Relaxed structures: I-43m Pd16S7(110) on Pm-3m NiAl(110)

2 cells of Pd16S7(110) on 9 of NiAl(110), with [001] along [2-21]; the film is strained by −4.3% and −4.3% in the plane and +5.5% along its normal. The learned potential PET-MAD placed the film on the substrate, for up to three pairs of terminations. DFT then relaxed up to 6 Å on each side of the interface, with the rest of the substrate held and the rest of the film rigid, and the same atoms of each slab alone.

The interface (54 Al, 54 Ni, 64 Pd and 28 S atoms), relaxed in r2SCAN+rVV10:
200
Lattice="2.8572 8.0815 0 -11.429 4.0408 0 0 0 38.4" pbc="T T F"
Al -10.001 4.044 7.303
Al -7.144 4.044 7.303
Al -4.286 4.044 7.303
Al -1.429 4.044 7.303
Al 1.428 4.044 7.303
Al -7.144 8.085 7.303
Al -4.286 8.085 7.303
Al -1.429 8.085 7.303
Al 1.428 8.085 7.303
Ni -5.715 2.023 7.441
Ni -2.857 2.023 7.441
Ni 0 2.023 7.441
Ni -8.572 6.063 7.441
Ni -5.715 6.063 7.441
Ni -2.857 6.063 7.441
Ni 0 6.063 7.441
Ni -8.572 10.104 7.441
Ni -5.715 10.104 7.441
Ni -0.001 0 9.418
Al -4.287 2.02 9.364
Al -1.43 2.02 9.364
Ni -8.573 4.04 9.418
Ni -5.715 4.04 9.418
Ni -2.858 4.04 9.418
Ni -0.001 4.04 9.418
Al -10.001 6.061 9.364
Al -7.144 6.061 9.364
Al -4.287 6.061 9.364
Al -1.429 6.061 9.364
Al 1.428 6.061 9.364
Ni -8.573 8.081 9.418
Ni -5.715 8.081 9.418
Ni -2.858 8.081 9.418
Ni -0.001 8.081 9.418
Al -7.144 10.102 9.364
Al -4.287 10.102 9.364
Ni -5.714 2.02 11.387
Ni -2.857 2.02 11.387
Ni 0 2.02 11.387
Al -10.001 4.041 11.396
Al -7.144 4.041 11.396
Al -4.286 4.041 11.396
Al -1.429 4.041 11.396
Al 1.428 4.041 11.396
Ni -8.572 6.061 11.387
Ni -5.714 6.061 11.387
Ni -2.857 6.061 11.387
Ni 0 6.061 11.387
Al -7.144 8.082 11.396
Al -4.286 8.082 11.396
Al -1.429 8.082 11.396
Al 1.428 8.082 11.396
Ni -8.572 10.102 11.387
Ni -5.714 10.102 11.387
Ni -0.014 0.007 13.411
Al -4.286 2.013 13.43
Al -1.453 2.019 13.443
Ni -8.582 4.024 13.378
Ni -5.705 4.038 13.375
Ni -2.853 4.048 13.41
Ni -0.007 4.028 13.441
Al -10.002 6.058 13.413
Al -7.141 6.059 13.398
Al -4.29 6.065 13.409
Al -1.433 6.051 13.411
Al 1.439 6.051 13.419
Ni -8.579 8.066 13.43
Ni -5.717 8.079 13.423
Ni -2.852 8.085 13.396
Ni 0.003 8.069 13.401
Al -7.146 10.094 13.418
Al -4.278 10.089 13.419
Al -7.122 4.016 15.335
Ni -0.002 2.039 15.445
Al -10.009 4.04 15.399
Al -4.28 4.033 15.381
Ni -8.535 6.029 15.43
Ni -2.883 6.038 15.44
Ni -0.001 6.013 15.414
Al -1.421 8.048 15.403
Al -7.171 8.072 15.426
Al -4.292 8.073 15.426
Al 1.401 8.085 15.434
Al -1.45 4.012 15.476
Ni -5.729 6.056 15.451
Al -9.981 8.06 15.467
Ni -8.549 10.107 15.482
Ni -5.698 10.082 15.462
Ni -2.855 10.066 15.512
Ni -2.938 2.008 15.555
Ni -8.475 4.017 17.228
Ni -5.697 4.009 17.22
Ni -0.036 0.049 17.347
Ni -2.817 8.005 17.309
Ni -5.805 8.08 17.323
Ni -2.983 3.983 17.428
Ni 0.038 4.027 17.44
Al -9.93 6.004 17.43
Al -1.434 6.013 17.409
Al 1.494 6.062 17.416
Ni -0.047 8.068 17.4
Al -1.509 2.005 17.484
Al -4.367 6.111 17.52
Ni -8.54 8.079 17.453
Al -7.116 10.145 17.51
Al -7.125 6.045 17.598
Al -4.293 10.103 17.642
Al -4.373 1.935 17.753
Pd -0.016 2.023 19.327
Pd -6.992 4.188 19.333
Pd 0.119 6.179 19.301
Pd -4.306 8.262 19.348
Pd -9.84 3.717 19.382
Pd -2.817 5.754 19.377
Pd -8.742 6.189 19.568
S -3.304 3.516 19.66
Pd -1.637 8.163 19.656
S -7.615 9.624 19.902
Pd -2.42 1.543 20.4
Pd -5.239 2.545 20.401
Pd -6.678 7.622 20.38
Pd -9.562 8.581 20.394
S -5.912 5.551 20.884
S 1.201 7.577 20.889
S -0.126 3.645 20.961
S -4.362 9.742 21.081
Pd -11.168 4.546 21.611
Pd -4.014 6.589 21.628
Pd -8.234 3.588 21.692
Pd -1.1 5.568 21.683
Pd -3.241 4.043 22.094
S -9.215 5.547 22.216
S -2.029 7.567 22.157
Pd -7.501 10.123 22.188
Pd -8.323 7.621 22.636
Pd -4.047 1.562 22.669
Pd -1.106 2.523 22.69
Pd -5.837 4.165 22.686
Pd 1.302 6.167 22.664
Pd -5.389 8.577 22.731
S -2.242 1.375 24.316
S -5.66 2.586 24.334
S -3.017 4.635 24.323
S 1.478 4.614 24.335
Pd -7.715 5.358 24.303
Pd -10.336 6.286 24.297
S -6.535 7.421 24.329
Pd -0.553 7.375 24.299
Pd -3.173 8.294 24.314
Pd -0.789 4.686 24.381
Pd -4.717 6.072 24.357
Pd 2.418 8.1 24.355
S -7.292 10.728 24.383
Pd -5.065 10.755 24.396
Pd -4.1 1.592 25.93
Pd -8.386 7.653 25.93
Pd -1.088 2.454 25.987
Pd -5.872 4.167 25.997
Pd 1.271 6.188 25.997
Pd -5.374 8.515 25.987
S -9.139 5.484 26.464
S -1.996 7.504 26.464
Pd -3.224 4.021 26.567
Pd -7.51 10.082 26.567
Pd -8.215 3.505 27.14
Pd -11.098 4.521 27.141
Pd -1.072 5.525 27.14
Pd -3.955 6.541 27.141
S -0.151 3.542 27.72
S -5.921 5.591 27.733
S 1.223 7.611 27.733
S -4.436 9.603 27.72
Pd -2.499 1.555 28.189
Pd -5.354 2.561 28.191
Pd -6.785 7.617 28.189
Pd -9.639 8.622 28.191
Pd -8.917 6.12 28.784
Pd -1.774 8.14 28.784
S -3.4 3.545 28.875
S -7.686 9.606 28.875
Pd -0.093 2.043 29.436
Pd -9.78 3.681 29.408
Pd -6.917 4.452 29.441
Pd -2.637 5.702 29.408
Pd 0.226 6.473 29.441
Pd -4.379 8.104 29.436
Pd -1.992 3.358 30.787
Pd -4.611 4.283 30.788
Pd -6.278 9.42 30.787
Pd -8.897 10.344 30.788
Pd 0.999 4.126 30.873
Pd -6.464 6.764 30.873
Pd 0.679 8.785 30.873
Pd -3.287 10.187 30.873
S -8.703 6.74 30.983
S -1.56 8.761 30.983
S 0.088 0.477 31.126
S -8.046 3.354 31.131
S -0.903 5.374 31.131
S -4.198 6.538 31.126

The strained slab of I-43m Pd16S7(110) alone (64 Pd and 28 S atoms), relaxed in r2SCAN+rVV10:
92
Lattice="2.8572 8.0815 0 -11.429 4.0408 0 0 0 25.6" pbc="T T F"
Pd 0.337 2.007 6.976
Pd -9.799 3.68 6.986
Pd -7.095 3.741 6.966
Pd -2.657 5.7 6.986
Pd 0.047 5.761 6.966
Pd -3.949 8.069 6.976
S -3.266 3.588 7.23
S -7.552 9.65 7.229
Pd -2.245 1.661 7.801
Pd -6.531 7.723 7.801
Pd -5.084 2.386 7.937
Pd -8.496 5.857 7.904
Pd -1.353 7.877 7.904
Pd -9.37 8.447 7.936
S -6.046 5.517 8.053
S 1.097 7.537 8.052
S -0.049 3.718 8.299
S -4.335 9.779 8.3
Pd -11.292 4.417 9.135
Pd -4.148 6.438 9.136
Pd -8.307 3.44 9.408
Pd -1.164 5.46 9.407
Pd -3.281 3.897 9.582
Pd -7.567 9.958 9.582
Pd -5.869 4.234 10.008
S -9.361 5.368 9.995
Pd 1.274 6.254 10.008
S -2.218 7.388 9.996
Pd -1.024 2.575 10.124
Pd -5.31 8.636 10.124
Pd -8.348 7.48 10.227
Pd -1.205 9.5 10.227
S -5.704 2.685 11.739
S 1.439 4.706 11.739
S -2.188 1.378 11.763
S -3.058 4.529 11.832
Pd -7.685 5.306 11.829
Pd -0.542 7.326 11.829
S -6.474 7.439 11.763
S -7.344 10.591 11.832
Pd -0.825 4.644 11.945
Pd -4.728 6.022 11.854
Pd -10.376 6.267 11.896
Pd 2.415 8.042 11.854
Pd -3.233 8.288 11.896
Pd -5.111 10.706 11.945
Pd -4.117 1.572 13.433
Pd -8.403 7.633 13.433
Pd -1.105 2.434 13.49
Pd -5.888 4.147 13.5
Pd 1.255 6.168 13.5
Pd -5.391 8.495 13.49
S -9.155 5.464 13.967
S -2.012 7.484 13.967
Pd -3.241 4.001 14.07
Pd -7.527 10.062 14.07
Pd -8.232 3.485 14.644
Pd -11.115 4.501 14.644
Pd -1.089 5.505 14.644
Pd -3.972 6.521 14.644
S -0.167 3.522 15.223
S -5.937 5.571 15.236
S 1.206 7.591 15.236
S -4.453 9.583 15.223
Pd -2.516 1.536 15.692
Pd -5.37 2.541 15.694
Pd -6.802 7.597 15.692
Pd -9.656 8.602 15.694
Pd -8.934 6.1 16.287
Pd -1.791 8.12 16.287
S -3.417 3.525 16.378
S -7.703 9.586 16.378
Pd -0.11 2.023 16.939
Pd -9.797 3.662 16.911
Pd -6.934 4.433 16.944
Pd -2.654 5.682 16.911
Pd 0.21 6.453 16.944
Pd -4.396 8.084 16.939
Pd -2.009 3.339 18.29
Pd -4.628 4.263 18.291
Pd -6.295 9.4 18.29
Pd -8.914 10.324 18.291
Pd 0.983 4.106 18.376
Pd -6.481 6.745 18.376
Pd 0.662 8.765 18.376
Pd -3.303 10.167 18.376
S -8.72 6.72 18.486
S -1.577 8.741 18.486
S 0.071 0.457 18.629
S -8.063 3.334 18.634
S -0.92 5.354 18.634
S -4.215 6.518 18.629

The interface (54 Al, 54 Ni, 64 Pd and 28 S atoms), relaxed in r2SCAN+rVV10:
200
Lattice="2.8572 8.0815 0 -11.429 4.0408 0 0 0 38.4" pbc="T T F"
Al -10.001 4.044 7.298
Al -7.144 4.044 7.298
Al -4.286 4.044 7.298
Al -1.429 4.044 7.298
Al 1.428 4.044 7.298
Al -7.144 8.085 7.298
Al -4.286 8.085 7.298
Al -1.429 8.085 7.298
Al 1.428 8.085 7.298
Ni -5.715 2.023 7.436
Ni -2.857 2.023 7.436
Ni 0 2.023 7.436
Ni -8.572 6.063 7.436
Ni -5.715 6.063 7.436
Ni -2.857 6.063 7.436
Ni 0 6.063 7.436
Ni -8.572 10.104 7.436
Ni -5.715 10.104 7.436
Ni -0.001 0 9.412
Al -4.287 2.02 9.358
Al -1.43 2.02 9.358
Ni -8.573 4.04 9.412
Ni -5.715 4.04 9.412
Ni -2.858 4.04 9.412
Ni -0.001 4.04 9.412
Al -10.001 6.061 9.358
Al -7.144 6.061 9.358
Al -4.287 6.061 9.358
Al -1.429 6.061 9.358
Al 1.428 6.061 9.358
Ni -8.573 8.081 9.412
Ni -5.715 8.081 9.412
Ni -2.858 8.081 9.412
Ni -0.001 8.081 9.412
Al -7.144 10.102 9.358
Al -4.287 10.102 9.358
Ni -5.714 2.02 11.381
Ni -2.857 2.02 11.381
Ni 0 2.02 11.381
Al -10.001 4.041 11.39
Al -7.144 4.041 11.39
Al -4.286 4.041 11.39
Al -1.429 4.041 11.39
Al 1.428 4.041 11.39
Ni -8.572 6.061 11.381
Ni -5.714 6.061 11.381
Ni -2.857 6.061 11.381
Ni 0 6.061 11.381
Al -7.144 8.082 11.39
Al -4.286 8.082 11.39
Al -1.429 8.082 11.39
Al 1.428 8.082 11.39
Ni -8.572 10.102 11.381
Ni -5.714 10.102 11.381
Al -4.288 2.038 13.422
Al -1.438 2.023 13.41
Ni -11.424 4.047 13.408
Ni -8.566 4.026 13.433
Ni -2.857 4.047 13.419
Ni -0.005 4.032 13.387
Ni -5.71 4.062 13.429
Al -9.989 6.056 13.399
Al -7.152 6.063 13.403
Al -4.268 6.062 13.421
Al -1.428 6.06 13.422
Al 1.413 6.073 13.407
Ni -8.578 8.106 13.374
Ni -5.707 8.075 13.387
Ni -2.835 8.091 13.372
Ni -0.016 8.083 13.389
Al -7.139 10.11 13.402
Al -4.266 10.112 13.416
Al -4.242 8.081 15.348
Ni 0.023 2.015 15.416
Al -1.413 4.043 15.43
Al 1.433 4.05 15.362
Al -7.175 4.064 15.445
Ni -5.739 6.085 15.429
Al -7.173 8.1 15.375
Al -1.408 8.107 15.423
Al 1.4 8.102 15.386
Ni -8.582 10.125 15.423
Ni -5.702 10.096 15.441
Ni -2.873 2.049 15.466
Ni -5.688 2.061 15.508
Al -9.956 4.029 15.45
Al -4.283 4.072 15.457
Ni -8.573 6.075 15.456
Ni -2.806 6.052 15.505
Ni -0.024 6.076 15.498
Ni -5.668 8.136 17.206
Ni -0.037 0.019 17.27
Ni 0.115 4.057 17.322
Ni -2.854 8.041 17.293
Al -1.407 2.059 17.407
Ni -5.823 4.074 17.357
Ni -2.81 4.084 17.433
Al -10.01 5.972 17.421
Al -4.302 6.107 17.437
Al 1.434 6.091 17.426
Ni -8.663 8.092 17.37
Ni 0.053 8.172 17.415
Al -7.182 10.052 17.419
Al -4.268 10.074 17.448
Al -4.297 2.077 17.548
Al -7.102 6.245 17.48
Al -1.375 6.105 17.611
Ni -8.496 3.99 17.679
S 0.998 3.699 19.35
S -6.895 4.65 19.349
Pd -7.071 8.506 19.447
Pd -0.113 1.582 19.456
Pd -2.787 2.407 19.499
S -2.278 4.767 19.536
Pd -8.604 6.264 19.48
S 0.212 6.859 19.498
Pd -4.478 7.5 19.511
Pd -1.557 8.305 19.532
S -6.59 10.941 19.541
Pd -8.914 10.982 19.535
Pd -4.591 4.788 19.56
S -3.458 9.581 19.595
Pd -0.791 3.767 21.124
Pd -9.289 8.751 21.079
Pd -5.053 2.603 21.165
Pd -9.783 4.421 21.175
Pd -2.636 6.358 21.165
Pd -5.189 9.818 21.177
S -1.598 1.655 21.698
Pd -7.148 4.22 21.741
S -5.912 7.675 21.689
Pd 0.008 6.27 21.789
Pd -4.989 5.703 22.326
Pd -7.876 6.75 22.312
Pd 2.164 7.746 22.333
Pd -0.707 8.779 22.348
S -4.063 3.742 22.84
S -8.375 9.806 22.849
S -9.813 5.825 22.911
S -2.654 7.812 22.885
Pd 0.718 3.764 23.424
Pd -2.126 4.734 23.405
Pd -3.573 9.788 23.438
Pd -6.433 10.796 23.405
Pd -1.419 2.2 23.982
S -7.332 3.71 24.021
Pd -5.716 8.25 23.974
S -0.197 5.731 24.076
Pd -4.074 2.322 24.578
Pd -10.721 4.653 24.582
Pd -6.584 5.812 24.642
Pd -3.578 6.674 24.582
Pd 0.559 7.833 24.642
Pd -8.36 8.383 24.578
S -1.254 2.7 26.224
Pd 0.978 2.827 26.203
Pd -5.879 3.487 26.212
Pd -2.909 4.208 26.212
Pd -8.59 4.454 26.215
Pd 1.264 5.507 26.212
Pd -1.447 6.474 26.215
S -5.54 8.761 26.224
Pd -3.308 8.888 26.203
Pd -7.195 10.269 26.212
S -4.679 5.604 26.296
S -8.194 6.857 26.298
S 2.464 7.624 26.296
S -1.051 8.878 26.298
Pd -6.606 5.707 27.853
Pd 0.537 7.728 27.853
Pd -4.086 2.398 27.985
Pd -10.673 4.721 27.974
Pd -3.53 6.742 27.974
Pd -8.371 8.459 27.985
S -7.399 3.536 28.062
S -0.256 5.556 28.062
Pd -1.478 2.062 28.445
Pd -5.764 8.123 28.445
Pd 0.656 3.626 28.85
Pd -3.63 9.687 28.85
Pd -2.169 4.62 28.875
Pd -6.454 10.681 28.875
S -4.084 3.761 29.845
S -9.807 5.801 29.82
S -2.664 7.822 29.82
S -8.37 9.822 29.845
Pd -7.82 6.744 30.145
Pd -0.677 8.765 30.145
Pd -5.003 5.759 30.157
Pd 2.14 7.78 30.157
Pd -7.149 4.146 30.262
Pd -0.006 6.166 30.262
S -1.596 1.712 30.771
S -5.882 7.774 30.771
Pd -5.302 2.407 31.135
Pd -0.868 3.798 31.15
Pd -9.682 4.02 31.143
Pd -2.539 6.04 31.143
Pd -9.588 8.468 31.135
Pd -5.154 9.859 31.15

The strained slab of I-43m Pd16S7(110) alone (64 Pd and 28 S atoms), relaxed in r2SCAN+rVV10:
92
Lattice="2.8572 8.0815 0 -11.429 4.0408 0 0 0 25.6" pbc="T T F"
S 0.893 3.542 6.923
S -2.362 4.694 6.924
S -3.393 9.603 6.923
S -6.648 10.756 6.924
S -6.838 5.039 7.048
S 0.305 7.059 7.049
Pd -4.618 4.914 7.15
Pd -8.904 10.975 7.15
Pd -8.644 6.337 7.152
Pd -1.501 8.357 7.152
Pd -0.18 1.547 7.308
Pd -2.782 2.467 7.306
Pd -4.466 7.608 7.307
Pd -7.068 8.529 7.306
Pd -5.131 2.622 8.615
Pd -9.686 4.231 8.618
Pd -2.542 6.251 8.618
Pd -9.417 8.683 8.615
Pd -0.815 3.889 8.661
Pd -5.101 9.95 8.661
S -1.577 1.743 9.218
S -5.862 7.804 9.218
Pd -7.086 4.339 9.258
Pd 0.057 6.359 9.259
Pd -4.956 5.793 9.842
Pd -7.832 6.809 9.844
Pd 2.187 7.814 9.842
Pd -0.688 8.83 9.844
S -4.125 3.76 10.342
S -8.411 9.821 10.342
S -9.752 5.743 10.35
S -2.609 7.764 10.35
Pd 0.773 3.703 10.934
Pd -2.163 4.738 10.932
Pd -3.513 9.764 10.934
Pd -6.449 10.799 10.932
Pd -1.396 2.236 11.493
S -7.315 3.683 11.535
S -0.172 5.703 11.536
Pd -5.682 8.298 11.493
Pd -4.054 2.342 12.089
Pd -10.701 4.674 12.093
Pd -3.558 6.694 12.093
Pd -8.34 8.403 12.089
Pd -6.564 5.833 12.153
Pd 0.579 7.853 12.153
S -1.234 2.721 13.734
Pd 0.998 2.847 13.713
Pd -5.859 3.507 13.722
Pd -2.889 4.228 13.723
Pd -8.57 4.474 13.726
Pd 1.284 5.528 13.722
Pd -1.427 6.495 13.726
S -5.52 8.782 13.734
Pd -3.288 8.909 13.713
Pd -7.175 10.289 13.723
S -4.659 5.624 13.806
S -8.174 6.878 13.809
S 2.484 7.645 13.806
S -1.031 8.898 13.809
Pd -6.586 5.728 15.364
Pd 0.557 7.748 15.364
Pd -4.066 2.418 15.495
Pd -10.653 4.742 15.484
Pd -3.51 6.762 15.484
Pd -8.351 8.479 15.495
S -7.38 3.556 15.572
S -0.236 5.576 15.572
Pd -1.458 2.083 15.956
Pd -5.744 8.144 15.956
Pd 0.676 3.646 16.36
Pd -2.149 4.641 16.385
Pd -3.61 9.707 16.36
Pd -6.434 10.702 16.385
S -9.787 5.822 17.33
S -2.644 7.842 17.33
S -4.064 3.782 17.356
S -8.35 9.843 17.356
Pd -4.983 5.78 17.668
Pd -7.8 6.765 17.656
Pd 2.16 7.8 17.668
Pd -0.657 8.785 17.656
Pd -7.129 4.166 17.773
Pd 0.014 6.186 17.773
S -1.576 1.733 18.282
S -5.862 7.794 18.282
Pd -5.282 2.428 18.646
Pd -9.568 8.489 18.646
Pd -0.848 3.818 18.66
Pd -9.662 4.04 18.654
Pd -2.519 6.06 18.654
Pd -5.134 9.88 18.66
